Relaxed point defects in Zn2SiO4 (Pbca)

Each is one defect in a periodic cell, named by the atoms that it adds and removes. Nearby atoms may have rearranged, and its site needn't be the most stable one. Unless it was free, the lattice is the bulk crystal's, which may come from another functional.

Au in place of one Zn atom (AuO64Si16Zn31, charge +1), loosely relaxed in r2SCAN:
112
Lattice="-6.1081 0 -9.6776 -6.1081 0 9.6776 -6.1081 10.9046 0" pbc="T T T"
Si -11.394 9.501 -8.707
O -11.282 7.866 -8.166
Zn -9.321 7.09 -7.819
O -9.82 5.281 -7.471
O -11.581 10.54 -7.472
O -7.042 2.689 -6.801
Zn -8.777 1.739 -6.618
Si -6.927 4.064 -5.892
Zn -10.118 4.699 -5.633
Zn -11.276 10.216 -5.576
O -13.118 9.831 -5.053
O -8.285 4.343 -5.039
O -9.626 9.4 -5.048
O -5.68 4.049 -4.826
O -12.667 6.943 -4.754
O -5.191 1.107 -4.652
O -8.687 1.503 -4.657
O -10.078 6.532 -4.688
Zn -7.037 0.731 -4.061
Zn -8.257 6.13 -4.088
Si -11.377 6.838 -3.751
Si -9.998 1.382 -3.698
Si -3.904 1.409 -3.691
Zn -11.898 3.735 -3.075
Zn -9.518 9.204 -3.075
O -10.213 2.73 -2.771
O -4.08 2.756 -2.75
Zn -5.7 3.884 -2.792
O -11.189 8.194 -2.835
O -11.632 5.627 -2.675
O -9.736 0.177 -2.626
O -3.671 0.174 -2.635
O -5.462 5.852 -2.267
O -6.71 0.179 -2.23
O -8.586 5.594 -2.242
O -14.173 8.146 -2.147
O -8.158 8.173 -2.1
O -7.109 2.778 -1.998
Zn -6.51 9.262 -1.933
Zn -8.845 3.704 -1.792
Zn -12.519 9.198 -1.803
Si -14.324 6.795 -1.226
Si -8.429 6.833 -1.199
Si -6.943 1.378 -1.137
Zn -10.105 0.748 -0.811
Zn -4.006 0.681 -0.791
Zn -11.288 6.045 -0.818
Au -5.291 6.787 -0.377
O -8.261 1.097 -0.218
O -2.165 1.104 -0.23
O -13.088 6.511 -0.217
O -9.709 6.946 -0.212
O -15.554 6.969 -0.155
O -11.773 1.439 -0.129
O -5.651 1.427 -0.15
O -7.224 6.517 -0.113
O -6.619 9.48 0.051
O -16.174 9.815 0.109
O -8.749 3.959 0.182
O -2.575 3.97 0.214
O -5.205 4.193 0.196
O -11.332 4.333 0.247
O -12.688 9.388 0.174
O -10.089 9.798 0.214
Zn -7.01 4.536 0.722
Zn -14.33 10.223 0.74
Zn -8.253 10.229 0.754
Zn -13.155 4.745 0.855
Si -3.911 4.035 1.147
Si -10.03 4.065 1.188
Si -11.388 9.506 1.159
Zn -11.853 1.628 1.849
Zn -5.723 1.692 1.821
Zn -9.509 7.161 1.769
O -10.208 2.702 2.104
O -4.053 2.706 2.118
O -11.183 8.156 2.091
O -11.624 10.711 2.241
O -9.8 5.289 2.258
O -6.722 5.236 2.537
O -14.671 10.72 2.587
O -8.504 10.772 2.595
O -7.137 2.692 2.742
O -12.803 5.281 2.698
O -8.1 8.202 2.698
O -14.19 8.149 2.821
Zn -6.514 7.095 2.944
Zn -8.813 1.702 3.03
Zn -12.481 7.159 3.152
Si -6.964 4.058 3.648
Si -14.411 9.539 3.687
Si -8.287 9.545 3.655
Zn -10.135 4.749 4.11
Zn -11.26 10.192 4.081
O -5.673 3.951 4.637
O -8.259 4.371 4.582
O -9.59 9.399 4.622
O -13.13 9.839 4.641
O -5.178 1.086 5.03
O -8.709 1.515 5.008
O -12.664 6.899 5.136
O -10.09 6.485 5.19
Zn -7.037 0.761 5.577
Zn -8.187 6.129 5.585
Si -11.356 6.909 6.111
Zn -9.413 9.224 6.602
O -11.17 8.361 6.83
O -6.718 0.233 7.413
O -8.5 5.575 7.424
O -7.111 2.771 7.65
Zn -8.811 3.722 7.934
Si -6.955 1.396 8.538

Au in place of one Zn atom (AuO64Si16Zn31, charge +3), loosely relaxed in r2SCAN:
112
Lattice="-6.1081 0 -9.6776 -6.1081 0 9.6776 -6.1081 10.9046 0" pbc="T T T"
Si -11.414 9.55 -8.483
Zn -9.569 7.207 -7.667
O -11.226 8.211 -7.54
O -9.73 5.307 -7.433
O -11.656 10.779 -7.43
O -7.159 2.752 -6.94
Zn -8.831 1.742 -6.645
Si -6.952 4.104 -6.026
Zn -10.105 4.713 -5.614
Zn -11.297 10.217 -5.607
O -8.24 4.404 -5.076
O -5.645 3.977 -5.047
O -9.64 9.426 -5.009
O -13.159 9.829 -5.034
O -8.703 1.482 -4.661
O -10.14 6.524 -4.655
O -5.2 1.096 -4.592
O -12.742 6.958 -4.623
Zn -8.286 6.177 -4.101
Zn -7.058 0.689 -4.048
Si -10.001 1.342 -3.68
Si -3.873 1.354 -3.679
Si -11.419 6.804 -3.685
Zn -5.818 3.518 -3.158
Zn -11.849 3.684 -3.054
Zn -9.508 9.173 -3.051
O -4.066 2.724 -2.764
O -10.19 2.681 -2.737
O -5.824 5.477 -2.723
O -11.161 8.125 -2.72
O -9.781 0.102 -2.617
O -3.63 0.147 -2.603
O -11.7 5.579 -2.626
O -8.662 5.607 -2.262
O -6.697 0.134 -2.213
O -8.081 8.149 -2.156
O -7.182 2.672 -2.108
O -14.208 8.177 -2.042
Zn -8.823 3.716 -1.8
Zn -12.498 9.187 -1.782
Zn -6.491 9.195 -1.715
Si -8.307 6.813 -1.228
Si -6.965 1.35 -1.149
Au -4.862 6.22 -1.123
Si -14.327 6.866 -1.079
Zn -10.116 0.687 -0.782
Zn -4.011 0.716 -0.778
Zn -11.163 6.142 -0.842
O -6.97 6.519 -0.3
O -8.265 1.05 -0.213
O -2.148 1.082 -0.221
O -11.75 1.494 -0.158
O -5.657 1.542 -0.188
O -13.009 6.511 -0.243
O -9.536 6.964 -0.172
O -15.589 7.01 -0.004
O -5.044 4.541 0.074
O -8.592 3.953 0.174
O -2.487 4.014 0.166
O -11.184 4.381 0.16
O -12.706 9.409 0.189
O -6.62 9.403 0.231
O -16.228 9.815 0.234
O -10.102 9.838 0.196
Zn -13.013 4.714 0.755
Zn -6.968 4.806 0.759
Zn -14.368 10.182 0.793
Zn -8.265 10.235 0.817
Si -9.908 4.087 1.134
Si -3.782 4.139 1.132
Si -11.392 9.545 1.15
Zn -5.768 1.736 1.792
Zn -11.859 1.755 1.811
Zn -9.495 7.199 1.807
O -4.082 2.767 1.975
O -10.165 2.762 2.085
O -11.173 8.193 2.063
O -9.683 5.311 2.199
O -11.632 10.763 2.219
O -12.774 5.312 2.586
O -6.635 5.294 2.595
O -14.68 10.758 2.622
O -7.135 2.738 2.747
O -8.65 10.742 2.655
O -14.235 8.21 2.789
O -8.151 8.183 2.793
Zn -8.803 1.725 3.04
Zn -12.569 7.198 2.965
Zn -6.481 7.183 3.088
Si -6.924 4.081 3.67
Si -8.359 9.527 3.719
Si -14.432 9.563 3.712
Zn -10.07 4.66 3.987
Zn -11.282 10.225 4.051
O -8.226 4.382 4.613
O -13.128 9.848 4.647
O -5.635 3.94 4.657
O -9.668 9.356 4.705
O -8.69 1.488 5.016
O -12.728 7.024 4.981
O -5.193 1.079 5.053
O -10.117 6.422 5.084
Zn -7.036 0.717 5.638
Zn -8.252 6.114 5.641
Si -11.463 6.703 5.901
Zn -9.438 9.155 6.644
O -11.125 7.837 7.156
O -6.663 0.139 7.469
O -7.126 2.698 7.59
O -8.737 5.66 7.56
Zn -8.788 3.666 7.899
Si -6.936 1.356 8.54

Au in place of one Zn atom (AuO64Si16Zn31, charge -1), relaxed in r2SCAN:
112
Lattice="-6.1081 0 -9.6776 -6.1081 0 9.6776 -6.1081 10.9046 0" pbc="T T T"
Si -11.379 9.583 -8.473
Zn -9.529 7.173 -7.773
O -9.808 5.281 -7.474
O -11.152 8.316 -7.419
O -11.619 10.826 -7.437
O -7.123 2.738 -6.927
Zn -8.776 1.715 -6.604
Si -6.925 4.084 -5.996
Zn -10.086 4.71 -5.636
Zn -11.262 10.165 -5.639
O -8.237 4.352 -5.066
O -13.117 9.8 -5.075
O -5.629 3.94 -5.028
O -9.595 9.421 -5.014
O -10.066 6.51 -4.669
O -12.686 6.916 -4.697
O -5.182 1.057 -4.638
O -8.687 1.466 -4.643
Zn -7.025 0.675 -4.081
Zn -8.196 6.124 -4.068
Si -9.993 1.34 -3.676
Si -3.894 1.365 -3.696
Si -11.373 6.791 -3.737
Zn -11.896 3.674 -3.097
Zn -9.485 9.168 -3.06
Zn -5.75 3.786 -2.978
O -10.196 2.701 -2.765
O -4.095 2.71 -2.764
O -11.166 8.142 -2.811
O -11.639 5.562 -2.686
O -5.701 5.643 -2.665
O -9.745 0.125 -2.61
O -3.644 0.145 -2.628
O -6.716 0.114 -2.249
O -8.674 5.606 -2.247
O -14.182 8.134 -2.161
O -7.139 2.688 -2.088
O -8.135 8.172 -2.073
Zn -8.812 3.704 -1.805
Zn -12.518 9.146 -1.815
Zn -6.391 9.101 -1.731
Si -6.958 1.328 -1.175
Si -14.359 6.817 -1.178
Si -8.432 6.823 -1.184
Zn -11.265 6.042 -0.856
Zn -10.117 0.69 -0.784
Zn -3.993 0.698 -0.806
O -13.049 6.497 -0.274
Au -5.255 6.852 -0.335
O -8.262 1.059 -0.237
O -2.155 1.1 -0.229
O -5.665 1.386 -0.192
O -11.764 1.499 -0.199
O -9.739 6.979 -0.226
O -7.251 6.525 -0.119
O -15.492 7.104 -0.067
O -8.69 3.968 0.158
O -2.584 3.966 0.193
O -5.223 4.063 0.248
O -11.295 4.325 0.215
O -12.677 9.395 0.162
O -6.584 9.459 0.238
O -10.075 9.826 0.2
O -16.201 9.851 0.244
Zn -6.957 4.698 0.689
Zn -13.149 4.758 0.776
Zn -14.329 10.185 0.77
Zn -8.243 10.24 0.774
Si -9.978 4.084 1.144
Si -11.376 9.546 1.14
Si -3.907 4.03 1.155
Zn -9.497 7.18 1.74
Zn -11.858 1.773 1.771
Zn -5.729 1.763 1.756
O -10.16 2.735 2.073
O -4.028 2.701 2.143
O -11.166 8.203 2.072
O -9.764 5.31 2.206
O -11.62 10.762 2.208
O -12.811 5.303 2.606
O -6.715 5.29 2.566
O -8.553 10.75 2.61
O -14.673 10.75 2.602
O -7.13 2.719 2.742
O -8.13 8.175 2.731
O -14.22 8.199 2.754
Zn -8.8 1.722 3.042
Zn -12.535 7.193 3.014
Zn -6.455 7.158 3.003
Si -6.949 4.086 3.645
Si -14.412 9.545 3.678
Si -8.308 9.523 3.663
Zn -10.104 4.764 4.049
Zn -11.263 10.205 4.044
O -5.648 3.949 4.624
O -8.242 4.373 4.594
O -9.608 9.415 4.634
O -13.112 9.839 4.603
O -8.689 1.486 5.019
O -12.705 6.966 4.95
O -5.191 1.063 5.072
O -10.097 6.505 5.069
Zn -7.049 0.663 5.639
Zn -8.238 6.147 5.619
Si -11.429 6.813 5.978
Zn -9.482 9.145 6.599
O -11.207 8.251 6.76
O -6.711 0.107 7.476
O -8.585 5.599 7.464
O -7.165 2.697 7.569
Zn -8.858 3.726 7.914
Si -6.958 1.353 8.508

Au in place of one Zn atom (AuO64Si16Zn31, atomic moments summing to 0.9 μB), relaxed in r2SCAN:
112
Lattice="-6.1081 0 -9.6776 -6.1081 0 9.6776 -6.1081 10.9046 0" pbc="T T T"
Si -11.364 9.54 -8.55
Zn -9.427 7.147 -7.799
O -11.176 8.132 -7.689
O -9.792 5.28 -7.471
O -11.6 10.729 -7.456
O -7.1 2.719 -6.879
Zn -8.789 1.718 -6.627
Si -6.94 4.077 -5.956
Zn -10.114 4.707 -5.639
Zn -11.264 10.219 -5.614
O -8.269 4.353 -5.056
O -13.112 9.818 -5.073
O -9.615 9.413 -5.042
O -5.663 3.994 -4.943
O -8.692 1.483 -4.661
O -10.089 6.523 -4.684
O -12.69 6.934 -4.707
O -5.188 1.091 -4.639
Zn -7.038 0.701 -4.073
Zn -8.244 6.14 -4.093
Si -9.997 1.359 -3.693
Si -3.895 1.387 -3.692
Si -11.384 6.812 -3.737
Zn -11.902 3.694 -3.09
Zn -9.506 9.191 -3.075
Zn -5.732 3.812 -2.922
O -10.208 2.714 -2.777
O -4.082 2.734 -2.76
O -11.176 8.165 -2.816
O -11.64 5.585 -2.681
O -9.738 0.153 -2.619
O -3.654 0.162 -2.628
O -5.566 5.706 -2.514
O -8.655 5.604 -2.263
O -6.701 0.153 -2.242
O -7.13 2.731 -2.057
O -14.178 8.156 -2.139
O -8.152 8.172 -2.086
Zn -8.832 3.706 -1.811
Zn -12.512 9.182 -1.808
Zn -6.447 9.169 -1.82
Si -6.943 1.359 -1.159
Si -14.343 6.813 -1.198
Si -8.447 6.822 -1.2
Zn -10.099 0.709 -0.793
Zn -3.991 0.686 -0.788
Zn -11.28 6.042 -0.841
Au -5.285 6.735 -0.431
O -8.248 1.073 -0.227
O -2.144 1.08 -0.223
O -5.648 1.432 -0.175
O -11.758 1.47 -0.174
O -13.065 6.511 -0.245
O -9.735 6.967 -0.222
O -7.255 6.482 -0.14
O -15.538 7.016 -0.117
O -8.731 3.947 0.158
O -2.586 3.961 0.193
O -5.219 4.184 0.223
O -11.326 4.324 0.225
O -12.668 9.396 0.167
O -6.569 9.419 0.162
O -16.179 9.829 0.189
O -10.069 9.813 0.212
Zn -7.013 4.619 0.729
Zn -13.164 4.761 0.807
Zn -14.319 10.199 0.756
Zn -8.222 10.207 0.764
Si -3.909 4.042 1.148
Si -10.013 4.07 1.155
Si -11.37 9.524 1.151
Zn -11.864 1.717 1.798
Zn -5.738 1.717 1.793
Zn -9.494 7.165 1.754
O -10.191 2.726 2.095
O -4.054 2.704 2.114
O -11.165 8.179 2.085
O -9.78 5.296 2.215
O -11.62 10.734 2.225
O -12.812 5.293 2.642
O -6.721 5.283 2.563
O -14.666 10.741 2.593
O -8.534 10.753 2.596
O -7.142 2.721 2.726
O -8.116 8.185 2.717
O -14.192 8.179 2.783
Zn -8.81 1.717 3.036
Zn -6.458 7.153 3.002
Zn -12.505 7.172 3.073
Si -6.963 4.081 3.645
Si -14.409 9.543 3.678
Si -8.298 9.531 3.658
Zn -10.127 4.751 4.058
Zn -11.261 10.19 4.062
O -5.668 3.945 4.628
O -8.262 4.37 4.585
O -9.596 9.41 4.634
O -13.121 9.835 4.624
O -5.189 1.068 5.049
O -8.697 1.495 5.012
O -12.691 6.929 5.031
O -10.097 6.504 5.089
Zn -7.045 0.702 5.614
Zn -8.227 6.14 5.596
Si -11.391 6.849 6.021
Zn -9.449 9.186 6.605
O -11.183 8.28 6.804
O -6.709 0.152 7.448
O -8.542 5.597 7.441
O -7.145 2.719 7.6
Zn -8.829 3.731 7.912
Si -6.95 1.365 8.52

Au in place of one Zn atom (AuO64Si16Zn31, charge +2, atomic moments summing to 0.9 μB), loosely relaxed in r2SCAN:
112
Lattice="-6.1081 0 -9.6776 -6.1081 0 9.6776 -6.1081 10.9046 0" pbc="T T T"
Si -11.408 9.55 -8.492
Zn -9.551 7.214 -7.687
O -11.219 8.202 -7.558
O -9.717 5.313 -7.435
O -11.647 10.774 -7.434
O -7.16 2.753 -6.935
Zn -8.84 1.745 -6.643
Si -6.953 4.107 -6.021
Zn -10.099 4.726 -5.615
Zn -11.303 10.224 -5.603
O -8.237 4.403 -5.066
O -5.645 3.987 -5.043
O -9.642 9.437 -5.014
O -13.162 9.822 -5.032
O -8.708 1.481 -4.662
O -10.123 6.533 -4.659
O -5.206 1.104 -4.595
O -12.727 6.954 -4.633
Zn -8.276 6.179 -4.094
Zn -7.063 0.684 -4.045
Si -10.004 1.339 -3.68
Si -3.878 1.36 -3.684
Si -11.405 6.809 -3.69
Zn -5.822 3.517 -3.157
Zn -11.852 3.682 -3.064
Zn -9.512 9.188 -3.06
O -4.069 2.733 -2.77
O -10.194 2.675 -2.731
O -5.84 5.476 -2.707
O -11.16 8.133 -2.731
O -9.781 0.098 -2.621
O -3.635 0.157 -2.603
O -11.679 5.58 -2.635
O -8.663 5.603 -2.259
O -6.695 0.133 -2.214
O -8.091 8.152 -2.159
O -7.184 2.671 -2.108
O -14.198 8.168 -2.044
Zn -8.827 3.706 -1.796
Zn -12.492 9.186 -1.769
Zn -6.492 9.188 -1.712
Si -8.338 6.821 -1.231
Si -6.97 1.344 -1.149
Au -4.872 6.232 -1.112
Si -14.302 6.844 -1.095
Zn -10.116 0.683 -0.784
Zn -4.01 0.711 -0.774
Zn -11.167 6.118 -0.843
O -7.026 6.535 -0.27
O -8.268 1.056 -0.214
O -2.147 1.086 -0.217
O -11.753 1.489 -0.16
O -5.658 1.546 -0.195
O -12.997 6.516 -0.225
O -9.564 6.973 -0.177
O -15.566 6.984 -0.018
O -5.053 4.559 0.086
O -8.609 3.965 0.174
O -2.498 4.01 0.162
O -11.2 4.364 0.167
O -12.701 9.411 0.192
O -6.621 9.404 0.231
O -16.229 9.802 0.218
O -10.099 9.838 0.202
Zn -13.027 4.715 0.765
Zn -6.987 4.812 0.762
Zn -14.367 10.189 0.788
Zn -8.265 10.236 0.821
Si -9.921 4.085 1.139
Si -3.787 4.144 1.133
Si -11.391 9.554 1.155
Zn -5.779 1.735 1.781
Zn -11.86 1.752 1.808
Zn -9.505 7.204 1.804
O -4.093 2.774 1.976
O -10.169 2.759 2.089
O -11.173 8.206 2.079
O -9.701 5.314 2.2
O -11.634 10.77 2.223
O -12.779 5.317 2.593
O -6.63 5.297 2.592
O -14.682 10.756 2.616
O -7.135 2.741 2.741
O -8.648 10.745 2.658
O -14.234 8.209 2.797
O -8.149 8.184 2.787
Zn -8.801 1.722 3.039
Zn -12.567 7.205 2.975
Zn -6.477 7.19 3.082
Si -6.918 4.081 3.664
Si -8.36 9.526 3.717
Si -14.431 9.569 3.71
Zn -10.065 4.659 3.991
Zn -11.283 10.231 4.052
O -8.221 4.381 4.603
O -5.629 3.943 4.65
O -9.668 9.348 4.703
O -13.131 9.843 4.65
O -8.693 1.49 5.014
O -12.716 7.022 4.99
O -5.197 1.083 5.055
O -10.111 6.408 5.11
Zn -7.041 0.712 5.638
Zn -8.228 6.101 5.642
Si -11.458 6.694 5.918
Zn -9.421 9.155 6.642
O -11.121 7.829 7.173
O -6.669 0.128 7.47
O -8.64 5.633 7.536
O -7.126 2.684 7.579
Zn -8.783 3.666 7.89
Si -6.939 1.349 8.538
